Relaxed structures: Li2ZnOSe

One point defect at a time was put into Li2ZnOSe: Zn-on-Li antisite; O vacancy; Se-on-Zn antisite. The perfect cell has 40 atoms. Its lattice was held, and the atoms relaxed.

A neutral Zn-on-Li antisite in Li2ZnOSe (P4/mmm), 40-atom cell, relaxed in PBE:
{"group": "Fmmm", "cell": {"a": 8.135, "b": 15.91, "c": 15.91}, "sites": [["Li", "4b", 0, 0, 0.5], ["Li", "8c", 0, 0.25, 0.25], ["Li", "8h", 0, 0.2493, 0.5], ["Li", "8i", 0, 0, 0.2466], ["Li", "16m", 0, 0.1243, 0.3746], ["Li", "16m", 0, 0.1282, 0.1271], ["O", "8h", 0, 0.1238, 0], ["O", "8h", 0, 0.1246, 0.5], ["O", "16m", 0, 0.1251, 0.2505], ["Se", "16j", 0.25, 0.25, 0.1242], ["Se", "16n", 0.248, 0, 0.1242], ["Zn", "4a", 0, 0, 0], ["Zn", "16k", 0.25, 0.1224, 0.25], ["Zn", "16o", 0.2447, 0.1319, 0.5]]}

A neutral O vacancy in Li2ZnOSe (P4/mmm), 40-atom cell, relaxed in PBE:
{"group": "Fmm2", "cell": {"a": 15.91, "b": 15.91, "c": 8.135}, "sites": [["Li", "8c", 0, 0.1234, 0.241], ["Li", "8c", 0, 0.1309, 0.7575], ["Li", "8d", 0.1233, 0, 0.2502], ["Li", "8d", 0.1306, 0, 0.7475], ["Li", "16e", 0.1254, 0.2499, 0.2504], ["Li", "16e", 0.2499, 0.1254, 0.2506], ["O", "4a", 0, 0, 0.2447], ["O", "8b", 0.25, 0.25, 0.2509], ["O", "8c", 0, 0.2476, 0.2504], ["O", "8d", 0.2477, 0, 0.2504], ["Se", "16e", 0.1229, 0.1232, 0.5062], ["Se", "16e", 0.1265, 0.1259, 0.996], ["Zn", "4a", 0, 0, 0.4991], ["Zn", "4a", 0, 0, 0.9887], ["Zn", "8b", 0.25, 0.25, 0.0008], ["Zn", "8c", 0, 0.2433, 0.5003], ["Zn", "8d", 0.2461, 0, 0.0002]]}

A neutral Se-on-Zn antisite in Li2ZnOSe (P4/mmm), 40-atom cell, relaxed in PBE:
{"group": "Imm2", "cell": {"a": 8.135, "b": 11.25, "c": 11.25}, "sites": [["Li", "8e", 0.2453, 0.3752, 0.6269], ["Li", "8e", 0.2455, 0.3766, 0.1259], ["Li", "8e", 0.2465, 0.3749, 0.3738], ["Li", "8e", 0.2469, 0.376, 0.8749], ["O", "4c", 0.2287, 0.5, 0.0004], ["O", "4c", 0.2459, 0.5, 0.5005], ["O", "8e", 0.2495, 0.25, 0.7504], ["Se", "2a", 0, 0, 0.0005], ["Se", "2a", 0, 0, 0.2816], ["Se", "2a", 0, 0, 0.7188], ["Se", "2b", 0, 0.5, 0.2557], ["Se", "2b", 0, 0.5, 0.7452], ["Se", "4d", 0, 0.2388, 0.0011], ["Se", "4d", 0, 0.2557, 0.4999], ["Zn", "2a", 0, 0, 0.5003], ["Zn", "2b", 0, 0.5, 0.4977], ["Zn", "2b", 0, 0.5, 0.997], ["Zn", "4d", 0, 0.246, 0.744], ["Zn", "4d", 0, 0.246, 0.2542]]}
